Relaxed surfaces of Ni3Rh8 (C2/m)

Miller indices refer to the conventional cell with roughly a = 8.4 Å, b = 3.8 Å, c = 9.6 Å, beta = 105.9°. A slab's termination, or an adsorbate's site, needn't be the most stable one. Unless it was free, the lattice is the bulk crystal's, which may come from another functional.

A (112) slab (24 Ni and 64 Rh atoms, net moment 1 μB), relaxed in r2SCAN with the first 34 atoms held:
88
Lattice="4.5766 0 0 -1.4904 24.1886 0 0 0 24.7152" pbc="T T F"
Rh 0.773 8.722 10.456
Rh 0.028 20.816 10.456
Rh 3.044 10.04 10.667
Rh 2.298 22.134 10.667
Rh 0.765 11.37 10.883
Rh 0.02 23.465 10.883
Rh 3.786 0.572 11.115
Rh 3.041 12.667 11.115
Ni 1.513 1.873 11.36
Ni 0.768 13.968 11.36
Rh 3.791 3.167 11.595
Rh 3.046 15.261 11.595
Ni 1.516 4.445 11.859
Ni 0.77 16.539 11.859
Rh 3.817 5.722 12.122
Rh 3.072 17.816 12.122
Ni 1.518 7.016 12.358
Ni 0.773 19.11 12.358
Rh 3.821 8.317 12.602
Rh 3.076 20.411 12.602
Rh 1.521 9.613 12.834
Rh 0.775 21.707 12.834
Rh 3.819 10.944 13.05
Rh 3.074 23.038 13.05
Rh 2.258 0.168 13.261
Rh 1.513 12.262 13.261
Rh -0.02 1.498 13.477
Rh -0.765 13.593 13.477
Rh 2.256 2.795 13.709
Rh 1.511 14.889 13.709
Ni -0.018 4.096 13.953
Ni -0.763 16.19 13.953
Rh 2.26 5.389 14.189
Rh 1.515 17.484 14.189
Ni -0.043 2.678 7.4
Rh 2.295 3.812 7.498
Rh 1.583 15.977 7.528
Rh -0.045 5.192 7.698
Rh -0.765 17.28 7.712
Rh 2.28 6.452 7.888
Rh 1.553 18.562 7.894
Rh 0.003 7.802 8.092
Rh -0.736 19.899 8.098
Rh 2.289 9.121 8.321
Rh 1.55 21.206 8.325
Rh 0.002 10.431 8.557
Rh -0.737 22.523 8.561
Ni 2.291 11.728 8.816
Ni 1.542 23.819 8.806
Rh 0.732 0.913 8.96
Rh 0 13.02 9.013
Ni 3.002 2.161 9.278
Ni 2.264 14.299 9.316
Rh -0.001 15.554 9.497
Rh 0.768 3.491 9.55
Ni 3.032 4.777 9.741
Ni 2.293 16.857 9.751
Rh 0.77 6.092 10.013
Rh 0.03 18.177 10.014
Rh 3.041 7.393 10.234
Rh 2.298 19.481 10.243
Ni -0.006 6.649 14.416
Ni -0.75 18.748 14.426
Rh 2.282 7.956 14.693
Rh 1.538 20.041 14.694
Ni -0.021 9.237 14.918
Ni -0.763 21.331 14.935
Rh 2.297 10.576 15.234
Rh 1.529 22.655 15.168
Rh 0.005 11.897 15.454
Rh -0.741 24.008 15.48
Rh 2.307 13.212 15.629
Rh 3.046 1.105 15.685
Rh 0.752 2.424 15.849
Rh 0.007 14.52 15.842
Rh 3.071 3.749 16.028
Rh 2.327 15.848 16.032
Rh 0.738 5.03 16.267
Rh -0.005 17.133 16.269
Ni 3.043 6.303 16.464
Ni 2.301 18.417 16.47
Rh 0.719 7.555 16.717
Rh -0.028 19.672 16.728
Ni 3.03 8.806 16.89
Ni 2.294 20.9 16.927
Rh 0.688 10.047 17.155
Rh -0.026 22.207 17.209
Ni 2.281 23.333 17.339

A (112) slab (24 Ni and 64 Rh atoms), relaxed in r2SCAN with the first 36 atoms held:
88
Lattice="4.5766 0 0 -1.4904 24.1886 0 0 0 24.4797" pbc="T T F"
Rh -0.01 11.835 10.24
Rh -0.755 23.93 10.24
Rh 3.034 1.072 10.456
Rh 2.288 13.166 10.456
Rh 0.728 2.39 10.667
Rh -0.017 14.484 10.667
Rh 3.026 3.721 10.883
Rh 2.281 15.815 10.883
Rh 0.725 5.017 11.115
Rh -0.02 17.111 11.115
Ni 3.028 6.318 11.36
Ni 2.283 18.412 11.36
Rh 0.73 7.612 11.595
Rh -0.015 19.706 11.595
Ni 3.031 8.889 11.859
Ni 2.286 20.983 11.859
Rh 0.756 10.167 12.122
Rh 0.011 22.261 12.122
Ni 3.034 11.46 12.358
Ni 2.289 23.555 12.358
Rh 1.506 0.667 12.602
Rh 0.76 12.761 12.602
Rh 3.781 1.963 12.834
Rh 3.036 14.058 12.834
Rh 1.503 3.294 13.05
Rh 0.758 15.388 13.05
Rh 3.774 4.612 13.261
Rh 3.029 16.706 13.261
Rh 1.496 5.943 13.477
Rh 0.751 18.037 13.477
Rh 3.771 7.239 13.709
Rh 3.026 19.334 13.709
Ni 1.498 8.54 13.953
Ni 0.753 20.634 13.953
Rh 3.776 9.834 14.189
Rh 3.031 21.928 14.189
Ni 1.472 7.119 7.401
Ni 0.727 19.213 7.401
Rh 3.812 8.254 7.499
Rh 3.067 20.349 7.499
Rh 1.474 9.631 7.697
Rh 0.729 21.726 7.697
Rh 3.801 10.893 7.89
Rh 3.055 22.987 7.89
Rh 2.269 0.148 8.093
Rh 1.523 12.242 8.093
Rh -0.024 1.461 8.322
Rh -0.769 13.555 8.322
Rh 2.265 2.776 8.557
Rh 1.52 14.87 8.557
Ni -0.028 4.066 8.805
Ni -0.774 16.16 8.805
Rh 2.249 5.354 8.958
Rh 1.503 17.448 8.958
Ni -0.057 6.603 9.278
Ni -0.802 18.697 9.278
Rh 2.287 7.932 9.551
Rh 1.541 20.026 9.551
Ni -0.027 9.218 9.741
Ni -0.772 21.312 9.741
Rh 2.29 10.536 10.013
Rh 1.545 22.631 10.013
Ni 1.508 11.092 14.417
Ni 0.763 23.187 14.417
Rh 4.54 0.307 14.691
Rh 3.795 12.401 14.691
Ni 2.238 1.586 14.918
Ni 1.493 13.68 14.918
Rh -0.019 2.924 15.233
Rh -0.764 15.019 15.233
Rh 2.266 4.244 15.451
Rh 1.521 16.339 15.451
Rh -0.008 5.557 15.628
Rh -0.753 17.651 15.628
Rh 2.265 6.86 15.843
Rh 1.52 18.955 15.843
Rh 0.009 8.194 16.029
Rh -0.737 20.288 16.029
Rh 2.255 9.469 16.268
Rh 1.51 21.564 16.268
Ni -0.02 10.75 16.462
Ni -0.765 22.844 16.462
Rh 2.234 11.996 16.717
Rh 1.489 24.09 16.717
Ni 0.714 1.154 16.889
Ni -0.032 13.248 16.889
Rh 2.949 2.394 17.154
Rh 2.204 14.489 17.154

A (401) slab (18 Ni and 48 Rh atoms), relaxed in r2SCAN:
66
Lattice="3.7428 0 0 1.8714 20.5671 0 0 0 23.736" pbc="T T F"
Rh 3.743 1.778 7.229
Rh 1.871 3.722 7.206
Rh 3.743 5.669 7.212
Rh 3.743 13.077 7.201
Rh 1.871 15.019 7.255
Rh 3.743 16.895 7.312
Rh 3.743 20.458 7.302
Ni 1.871 7.479 7.385
Ni 3.743 9.285 7.395
Ni 1.871 11.18 7.356
Rh 1.871 18.67 7.355
Rh 1.871 1.801 9.028
Rh 3.743 3.729 9.022
Rh 3.743 11.187 9.03
Rh 1.871 13.083 9.004
Rh 1.871 5.609 9.067
Rh 3.743 7.467 9.118
Rh 1.871 9.315 9.065
Rh 3.743 15.011 9.066
Ni 1.871 16.861 9.119
Ni 3.743 18.667 9.131
Ni 1.871 20.505 9.083
Rh 3.743 1.851 10.907
Rh 1.871 3.75 10.932
Ni 3.743 5.613 10.94
Ni 1.871 7.456 10.94
Ni 3.743 9.302 10.926
Rh 1.871 11.173 10.925
Rh 3.743 13.092 10.939
Rh 1.871 18.662 10.944
Rh 3.743 20.533 10.916
Rh 1.871 14.978 10.958
Rh 3.743 16.833 10.98
Rh 1.871 1.858 12.829
Rh 3.743 3.743 12.82
Rh 1.871 5.614 12.792
Rh 3.743 7.443 12.756
Rh 1.871 9.297 12.778
Rh 3.743 11.183 12.797
Rh 1.871 13.102 12.811
Ni 3.743 14.973 12.81
Ni 1.871 16.82 12.795
Ni 3.743 18.663 12.796
Rh 1.871 20.525 12.804
Ni 3.743 5.608 14.605
Ni 1.871 7.414 14.617
Rh 3.743 16.808 14.617
Rh 3.743 1.907 14.707
Ni 1.871 3.77 14.653
Rh 3.743 9.264 14.67
Rh 1.871 11.192 14.732
Rh 3.743 13.088 14.707
Rh 1.871 14.961 14.671
Rh 1.871 18.666 14.669
Rh 3.743 20.546 14.714
Ni 3.743 14.99 16.342
Rh 3.743 3.817 16.433
Rh 1.871 5.605 16.381
Rh 3.743 7.38 16.424
Ni 1.871 13.095 16.381
Ni 1.871 16.797 16.35
Rh 1.871 1.931 16.507
Rh 1.871 9.256 16.482
Rh 3.743 11.199 16.536
Rh 3.743 18.607 16.524
Rh 1.871 20.554 16.53

A (22-5) slab (24 Ni and 64 Rh atoms), relaxed in r2SCAN:
88
Lattice="4.5766 0 0 -1.4458 23.717 0 0 0 23.6611" pbc="T T F"
Rh 2.328 6.376 7.249
Rh 3.846 8.605 7.219
Rh 0.838 4.212 7.311
Rh 0.827 10.845 7.315
Rh 2.309 19.404 7.268
Rh -0.748 21.642 7.29
Rh 2.209 0.072 7.353
Rh 3.83 2.127 7.359
Ni 2.372 12.987 7.426
Ni 0.803 17.227 7.354
Ni -0.701 15.092 7.451
Rh 0.037 6.429 8.443
Rh 1.557 8.632 8.405
Rh 0.031 19.41 8.429
Ni 4.525 0.025 8.546
Ni 3.103 4.251 8.476
Rh 3.102 10.812 8.459
Rh 0.049 12.966 8.506
Rh 1.586 15.076 8.477
Rh 3.103 17.228 8.452
Rh 1.549 21.606 8.54
Ni 1.533 2.146 8.585
Rh 0.792 4.273 9.849
Rh 2.325 6.447 9.809
Rh 3.868 8.645 9.833
Rh 0.807 17.244 9.829
Rh 2.243 0.025 9.908
Rh 3.83 2.117 9.886
Ni 0.835 10.801 9.854
Ni 2.369 12.93 9.909
Ni -0.707 15.068 9.888
Rh 2.321 19.433 9.855
Rh -0.741 21.611 9.876
Ni 1.523 2.126 11.213
Rh 3.064 4.279 11.187
Rh 0.016 6.484 11.187
Rh 1.556 8.662 11.17
Rh 3.111 10.791 11.163
Rh 0.1 12.893 11.162
Rh 1.602 15.056 11.157
Rh 3.109 17.236 11.166
Rh 0.045 19.447 11.218
Ni 1.567 21.594 11.228
Ni 3.101 23.711 11.232
Ni 3.853 8.652 12.448
Ni 0.83 10.784 12.429
Ni 2.363 12.901 12.433
Rh -0.691 15.048 12.443
Rh 3.821 2.116 12.492
Rh 0.784 4.294 12.474
Rh 2.312 6.499 12.474
Rh 0.822 17.259 12.495
Rh 2.328 19.44 12.504
Rh -0.745 21.602 12.499
Rh 0.819 23.705 12.498
Rh 1.509 2.133 13.828
Rh 0.008 6.505 13.812
Rh 1.546 8.661 13.775
Rh 3.134 10.753 13.753
Rh 0.095 12.884 13.785
Rh 1.61 15.062 13.806
Rh 3.124 17.251 13.832
Ni 0.062 19.427 13.774
Ni 1.562 21.565 13.752
Ni 3.095 23.694 13.807
Rh 3.052 4.331 13.852
Ni 3.844 8.632 15.076
Ni 0.852 10.753 15.115
Rh 2.382 12.889 15.121
Rh 0.763 4.349 15.219
Ni 2.273 6.527 15.185
Rh -0.677 15.085 15.232
Rh 0.828 17.267 15.209
Rh 2.345 19.419 15.184
Rh -0.695 21.53 15.155
Rh 0.829 23.683 15.202
Rh 3.819 2.146 15.257
Ni 0.055 19.404 16.21
Ni 1.559 21.509 16.235
Rh -0.038 6.566 16.35
Rh 1.547 8.651 16.303
Rh 3.167 10.706 16.308
Ni 3.128 17.268 16.307
Rh 3.104 23.65 16.346
Rh 1.53 2.173 16.442
Rh 3.048 4.402 16.412
Rh 0.103 12.854 16.371
Rh 1.622 15.091 16.393

A (11-2) slab (24 Ni and 64 Rh atoms), relaxed in r2SCAN:
88
Lattice="4.5766 0 0 1.6003 21.7181 0 0 0 25.8955" pbc="T T F"
Ni 6.124 21.628 7.522
Ni 4.662 19.617 7.691
Rh 2.302 6.647 7.831
Ni 3.825 8.709 7.761
Rh 3.127 17.491 7.824
Rh 0.758 4.42 8.01
Rh 1.566 15.277 7.998
Rh 3.832 2.217 8.273
Rh 4.619 13.072 8.293
Rh 2.274 0.135 8.481
Rh 3.157 10.942 8.581
Rh 1.535 8.923 8.759
Rh 2.374 19.719 8.766
Rh 4.593 6.731 8.995
Rh 5.403 17.602 8.983
Rh 3.045 4.597 9.202
Rh 3.854 15.443 9.185
Rh 1.539 2.44 9.496
Rh 2.327 13.286 9.485
Ni 4.583 0.291 9.844
Ni 0.849 11.148 9.772
Ni 3.859 9.047 10.139
Ni 4.647 19.911 10.106
Ni 2.315 6.942 10.346
Ni 3.133 17.77 10.361
Rh 0.783 4.798 10.613
Rh 1.59 15.651 10.606
Rh 3.827 2.615 10.829
Rh 4.627 13.465 10.828
Rh 2.292 0.456 11.101
Rh 3.1 11.313 11.111
Rh 1.566 9.173 11.377
Rh 2.373 20.025 11.378
Rh 5.397 17.948 11.648
Rh 4.589 7.087 11.661
Rh 3.05 4.972 11.921
Rh 3.857 15.821 11.924
Rh 1.526 2.801 12.18
Rh 2.326 13.661 12.18
Rh 4.574 0.603 12.424
Rh 5.379 11.463 12.428
Ni 3.846 9.325 12.684
Ni 4.65 20.185 12.671
Ni 2.311 7.219 12.948
Ni 3.12 18.069 12.948
Ni 0.782 5.103 13.225
Ni 1.586 15.963 13.212
Rh 3.833 2.967 13.472
Rh 4.629 13.825 13.467
Rh 2.305 0.768 13.716
Rh 3.105 11.627 13.715
Rh 1.574 9.466 13.971
Rh 2.381 20.316 13.974
Rh 4.612 7.34 14.247
Rh 5.419 18.201 14.235
Rh 3.058 5.263 14.518
Rh 3.865 16.114 14.518
Rh 1.54 3.114 14.794
Rh 2.332 13.975 14.785
Rh 4.581 0.954 15.067
Rh 5.381 11.823 15.067
Rh 3.842 9.637 15.289
Rh 4.648 20.49 15.282
Ni 2.299 7.518 15.534
Ni 3.117 18.346 15.549
Ni 0.784 5.376 15.79
Ni 1.573 16.24 15.757
Ni 3.825 3.278 16.052
Ni 4.583 14.141 16.123
Rh 2.293 1.13 16.399
Rh 3.105 12.002 16.41
Rh 1.577 9.845 16.711
Rh 2.386 20.692 16.694
Rh 4.606 7.686 16.912
Rh 5.415 18.556 16.9
Rh 3.057 5.569 17.129
Rh 3.896 16.365 17.136
Rh 2.275 14.346 17.315
Rh 1.557 3.435 17.415
Rh 4.576 1.353 17.623
Rh 5.389 12.216 17.603
Rh 3.866 10.011 17.898
Rh 4.673 20.868 17.886
Rh 2.305 7.797 18.071
Ni 1.607 16.579 18.134
Rh 3.13 18.641 18.065
Ni 0.769 5.67 18.205
Ni 3.884 3.659 18.373

A (11-1) slab (24 Ni and 64 Rh atoms), relaxed in r2SCAN:
88
Lattice="4.5766 0 0 -1.4607 18.9745 0 0 0 27.5663" pbc="T T F"
Ni 4.516 0.013 7.512
Rh 3.832 2.454 7.603
Rh 3.098 11.949 7.607
Rh 3.041 5.057 7.859
Rh 2.328 14.54 7.851
Ni 1.606 17.06 8.236
Ni 2.28 7.551 8.322
Rh 2.284 0.527 8.362
Rh 1.666 9.986 8.473
Rh 1.512 3.084 8.617
Rh 0.786 12.562 8.616
Rh 0.77 5.633 8.949
Rh 0.067 15.118 8.965
Rh 0.004 8.123 9.186
Rh -0.673 17.547 9.245
Ni -0.658 10.555 9.547
Ni 0.009 1.09 9.62
Rh 3.825 3.626 9.887
Rh 3.103 13.096 9.88
Rh 3.077 6.173 10.212
Rh 2.347 15.661 10.205
Ni 2.335 8.646 10.524
Ni 1.594 18.134 10.498
Rh 2.289 1.619 10.754
Rh 1.576 11.111 10.762
Rh 1.524 4.208 11.095
Rh 0.801 13.698 11.102
Ni 0.78 6.733 11.391
Ni 0.062 16.209 11.419
Rh 0.037 9.151 11.632
Rh -0.687 18.632 11.652
Rh 0.001 2.182 11.961
Rh -0.719 11.667 11.96
Rh 3.825 4.759 12.314
Rh 3.097 14.246 12.306
Rh 3.062 7.254 12.587
Rh 2.333 16.745 12.586
Ni 3.05 0.214 12.837
Ni 2.318 9.699 12.839
Rh 2.296 2.743 13.151
Rh 1.572 12.231 13.16
Rh 1.522 5.322 13.503
Rh 0.796 14.804 13.514
Ni 0.783 7.778 13.777
Ni 0.057 17.259 13.789
Rh 0.779 0.741 14.063
Rh 0.044 10.234 14.053
Rh 0.005 3.319 14.415
Rh -0.732 12.806 14.406
Ni 3.827 5.848 14.729
Ni 3.098 15.338 14.727
Rh 3.083 8.293 14.981
Rh 2.355 17.783 14.979
Rh 3.052 1.304 15.253
Rh 2.319 10.792 15.26
Rh 2.3 3.881 15.605
Rh 1.559 13.371 15.606
Rh 1.527 6.405 15.915
Rh 0.803 15.887 15.934
Ni 0.779 8.828 16.147
Ni 0.06 18.304 16.175
Rh 0.777 1.855 16.471
Rh 0.039 11.339 16.465
Rh 0.012 4.444 16.812
Rh -0.736 13.926 16.805
Ni 3.081 16.392 17.042
Ni 3.822 6.903 17.069
Rh 3.07 9.377 17.361
Rh 2.34 18.865 17.354
Rh 3.052 2.437 17.679
Rh 2.314 11.942 17.686
Ni 2.292 4.973 17.946
Ni 1.498 14.482 18.019
Rh 1.513 7.491 18.321
Rh 0.836 16.915 18.38
Rh 1.531 0.43 18.618
Rh 0.774 9.92 18.601
Rh 0.789 2.979 18.949
Rh 0.054 12.475 18.951
Rh -0.826 15.052 19.094
Rh 0.018 5.535 19.204
Ni 3.137 17.487 19.244
Ni 3.811 7.978 19.33
Rh 3.836 1.006 19.707
Rh 3.089 10.497 19.715
Rh 3.045 3.609 19.963
Rh 2.319 13.089 19.959
Ni 2.363 6.051 20.054

A (111) slab (24 Ni and 64 Rh atoms), relaxed in r2SCAN:
88
Lattice="4.5766 0 0 1.5705 20.4142 0 0 0 26.3009" pbc="T T F"
Rh 0.799 5.034 7.297
Rh 1.584 15.241 7.297
Ni 1.521 0.786 7.647
Ni 2.306 10.993 7.647
Rh 3.026 6.234 7.79
Rh 3.811 16.441 7.79
Rh 3.828 1.827 8.048
Rh 4.614 12.034 8.048
Rh 0.763 7.444 8.264
Rh 1.548 17.651 8.264
Ni 1.497 3.034 8.654
Ni 2.282 13.241 8.654
Rh 3.055 8.706 8.75
Rh 3.84 18.913 8.75
Rh 3.796 4.138 9.123
Rh 4.582 14.345 9.123
Rh 0.767 9.886 9.286
Rh 1.552 20.093 9.286
Ni 1.514 5.346 9.676
Ni 2.3 15.554 9.676
Rh 2.279 0.914 9.935
Rh 3.064 11.121 9.935
Rh 3.829 6.54 10.24
Rh 4.614 16.747 10.24
Ni 4.569 2.11 10.513
Ni 5.354 12.317 10.513
Rh 1.522 7.752 10.766
Rh 2.307 17.959 10.766
Rh 2.276 3.308 11.077
Rh 3.061 13.515 11.077
Rh 3.827 8.968 11.317
Rh 4.613 19.175 11.317
Ni 4.57 4.474 11.627
Ni 5.355 14.681 11.627
Rh 1.526 10.198 11.882
Rh 2.312 20.405 11.882
Rh 2.303 5.648 12.19
Rh 3.089 15.855 12.19
Rh 3.037 1.216 12.47
Rh 3.823 11.424 12.47
Ni 4.571 6.826 12.726
Ni 5.356 17.033 12.726
Rh 0.728 2.405 13.018
Rh 1.513 12.613 13.018
Rh 2.289 8.026 13.283
Rh 3.074 18.233 13.283
Ni 3.022 3.605 13.575
Ni 3.807 13.812 13.575
Rh 4.555 9.215 13.831
Rh 5.341 19.422 13.831
Rh 0.713 4.783 14.111
Rh 1.498 14.99 14.111
Rh 1.49 0.233 14.419
Rh 2.275 10.44 14.419
Ni 3.023 5.957 14.674
Ni 3.809 16.165 14.674
Rh 3.766 1.464 14.984
Rh 4.551 11.671 14.984
Rh 0.74 7.123 15.224
Rh 1.525 17.33 15.224
Rh 1.495 2.68 15.535
Rh 2.28 12.887 15.535
Ni 3.024 8.321 15.788
Ni 3.809 18.529 15.788
Rh 3.764 3.892 16.061
Rh 4.55 14.099 16.061
Rh 0.738 9.517 16.366
Rh 1.523 19.724 16.366
Ni 1.502 5.085 16.624
Ni 2.287 15.292 16.624
Rh 2.25 0.546 17.015
Rh 3.035 10.753 17.015
Rh 3.796 6.294 17.178
Rh 4.582 16.501 17.178
Rh 4.538 1.725 17.55
Ni 1.519 7.397 17.647
Rh 5.323 11.933 17.55
Ni 2.305 17.604 17.647
Rh 2.254 2.988 18.037
Rh 3.039 13.195 18.037
Rh 3.764 8.604 18.253
Rh 4.55 18.811 18.253
Rh 4.567 4.197 18.511
Rh 5.352 14.404 18.511
Ni 1.495 9.645 18.654
Ni 2.281 19.853 18.654
Rh 2.218 5.397 19.004
Rh 3.003 15.604 19.004

A (20-1) slab (18 Ni and 48 Rh atoms), relaxed in r2SCAN:
66
Lattice="3.7428 0 0 0 18.659 0 0 0 26.6746" pbc="T T F"
Ni 0 18.638 7.481
Rh 0 2.56 7.632
Rh 1.871 11.911 7.659
Rh 0 5.252 7.961
Rh 1.871 14.592 7.951
Ni 0 7.876 8.462
Ni 1.871 17.233 8.453
Rh 1.871 1.11 8.685
Rh 0 10.47 8.801
Rh 1.871 3.723 8.976
Rh 0 13.084 8.967
Rh 0 15.756 9.347
Rh 1.871 6.398 9.368
Rh 1.871 9.003 9.739
Rh 0 18.325 9.878
Ni 0 2.223 10.172
Ni 1.871 11.543 10.177
Rh 0 4.834 10.503
Rh 1.871 14.174 10.499
Rh 0 7.495 10.915
Rh 1.871 16.821 10.953
Ni 1.871 0.734 11.327
Ni 0 10.05 11.324
Rh 1.871 3.295 11.647
Rh 0 12.633 11.621
Rh 1.871 5.977 12.048
Rh 0 15.308 12.044
Ni 1.871 8.61 12.392
Ni 0 17.937 12.455
Rh 0 1.82 12.77
Rh 1.871 11.147 12.755
Rh 0 4.416 13.139
Rh 1.871 13.746 13.131
Rh 0 7.115 13.536
Rh 1.871 16.444 13.544
Rh 1.871 0.384 13.92
Rh 0 9.711 13.904
Ni 0 12.252 14.219
Ni 1.871 2.92 14.283
Rh 1.871 5.554 14.626
Rh 0 14.881 14.631
Rh 1.871 8.236 15.028
Rh 0 17.556 15.053
Ni 1.871 10.797 15.348
Ni 0 1.48 15.35
Rh 1.871 13.369 15.721
Rh 0 4.036 15.759
Rh 0 6.696 16.171
Rh 1.871 16.015 16.176
Ni 0 9.308 16.502
Ni 1.871 18.646 16.498
Rh 0 11.865 16.797
Rh 1.871 2.528 16.935
Rh 1.871 5.132 17.306
Rh 0 14.434 17.328
Rh 1.871 7.808 17.698
Rh 0 17.105 17.708
Rh 0 1.06 17.874
Rh 1.871 10.421 17.99
Ni 0 3.655 18.212
Ni 1.871 12.957 18.222
Rh 0 6.279 18.714
Rh 1.871 15.597 18.723
Rh 0 8.97 19.042
Rh 1.871 18.279 19.015
Ni 0 11.551 19.194

A (201) slab (24 Ni and 64 Rh atoms), relaxed in r2SCAN:
88
Lattice="3.7428 0 0 0 22.7537 0 0 0 27.8265" pbc="T T F"
Ni 0 0.011 7.411
Ni 1.871 1.813 7.65
Ni 0 13.23 7.662
Rh 0 3.692 7.784
Rh 1.871 15.078 7.797
Rh 0 16.971 8.149
Rh 1.871 5.602 8.153
Rh 0 7.442 8.517
Rh 1.871 18.814 8.504
Rh 1.871 9.197 8.844
Rh 0 20.577 8.78
Rh 0 10.993 9.023
Rh 1.871 22.375 8.955
Rh 1.871 12.858 9.244
Rh 0 1.533 9.293
Rh 1.871 3.411 9.576
Rh 0 14.772 9.564
Rh 0 5.29 9.94
Rh 1.871 16.674 9.949
Ni 1.871 7.116 10.284
Ni 0 18.481 10.271
Ni 0 8.892 10.59
Ni 1.871 20.287 10.56
Ni 1.871 10.719 10.827
Ni 0 22.09 10.833
Rh 1.871 1.182 11.124
Rh 0 12.56 11.109
Rh 1.871 14.445 11.448
Rh 0 3.089 11.477
Rh 1.871 4.948 11.805
Rh 0 16.312 11.8
Rh 0 6.766 12.132
Rh 1.871 18.14 12.115
Rh 1.871 8.574 12.387
Rh 0 19.949 12.374
Rh 0 10.419 12.661
Rh 1.871 21.793 12.659
Rh 0 0.903 12.973
Rh 1.871 12.282 12.977
Rh 1.871 2.793 13.316
Rh 0 14.162 13.302
Ni 0 4.635 13.634
Ni 1.871 16 13.612
Ni 1.871 6.446 13.917
Ni 0 17.825 13.91
Ni 0 8.272 14.215
Ni 1.871 19.637 14.192
Rh 1.871 10.11 14.525
Rh 0 21.478 14.511
Rh 0 11.99 14.849
Rh 1.871 0.615 14.853
Rh 0 2.478 15.168
Rh 1.871 13.852 15.165
Rh 0 15.698 15.439
Rh 1.871 4.323 15.453
Rh 0 6.131 15.712
Rh 1.871 17.505 15.695
Rh 1.871 7.959 16.027
Rh 0 19.324 16.022
Rh 1.871 21.182 16.349
Rh 0 9.826 16.379
Rh 0 0.336 16.702
Rh 1.871 11.711 16.718
Ni 1.871 2.182 16.993
Ni 0 13.552 16.999
Ni 1.871 15.38 17.236
Ni 0 3.985 17.266
Ni 0 17.156 17.543
Ni 1.871 5.791 17.556
Rh 0 7.597 17.877
Rh 1.871 18.981 17.887
Rh 1.871 9.5 18.263
Rh 0 20.86 18.25
Rh 1.871 22.738 18.534
Rh 0 11.414 18.583
Rh 1.871 13.279 18.804
Rh 0 1.897 18.872
Rh 1.871 3.695 19.046
Rh 0 15.075 18.982
Rh 0 5.457 19.323
Rh 1.871 16.83 19.31
Rh 1.871 7.3 19.677
Rh 0 18.669 19.674
Rh 0 9.193 20.029
Rh 1.871 20.579 20.043
Ni 1.871 11.042 20.165
Ni 0 22.458 20.176
Ni 1.871 1.507 20.415

A (10-1) slab (18 Ni and 48 Rh atoms), relaxed in r2SCAN:
66
Lattice="3.7428 0 0 0 21.7413 0 0 0 24.561" pbc="T T F"
Ni 0 3.185 7.437
Ni 0 14.055 7.437
Rh 1.871 7.369 7.502
Rh 1.871 18.239 7.502
Rh 0 0.781 7.941
Rh 0 11.652 7.941
Rh 1.871 4.75 8.112
Rh 1.871 15.621 8.112
Rh 0 8.961 8.411
Rh 0 19.831 8.411
Ni 1.871 2.231 8.851
Ni 1.871 13.102 8.851
Rh 0 6.343 9.001
Rh 0 17.214 9.001
Rh 1.871 10.59 9.325
Rh 1.871 21.46 9.325
Rh 0 3.84 9.759
Rh 0 14.711 9.759
Rh 1.871 7.981 10.018
Rh 1.871 18.851 10.018
Ni 0 1.332 10.399
Ni 0 12.203 10.399
Ni 1.871 5.412 10.669
Ni 1.871 16.282 10.669
Rh 0 9.62 11.001
Rh 0 20.491 11.001
Rh 1.871 2.93 11.371
Rh 1.871 13.801 11.371
Rh 0 6.973 11.612
Rh 0 17.844 11.612
Rh 1.871 0.352 11.942
Rh 1.871 11.223 11.942
Ni 0 4.468 12.28
Ni 0 15.339 12.28
Rh 1.871 8.585 12.619
Rh 1.871 19.456 12.619
Rh 0 1.964 12.949
Rh 0 12.834 12.949
Rh 1.871 6.007 13.19
Rh 1.871 16.878 13.19
Rh 0 10.187 13.56
Rh 0 21.058 13.56
Ni 1.871 3.525 13.892
Ni 1.871 14.396 13.892
Ni 0 7.605 14.162
Ni 0 18.475 14.162
Rh 1.871 0.956 14.543
Rh 1.871 11.827 14.543
Rh 0 5.097 14.802
Rh 0 15.967 14.802
Rh 1.871 9.218 15.236
Rh 1.871 20.089 15.236
Rh 0 2.594 15.56
Rh 0 13.465 15.56
Ni 1.871 6.706 15.71
Ni 1.871 17.576 15.71
Rh 0 10.847 16.15
Rh 0 21.718 16.15
Rh 1.871 4.187 16.449
Rh 1.871 15.057 16.449
Rh 0 8.156 16.62
Rh 0 19.026 16.62
Rh 1.871 1.568 17.059
Ni 0 5.752 17.124
Rh 1.871 12.439 17.059
Ni 0 16.623 17.124
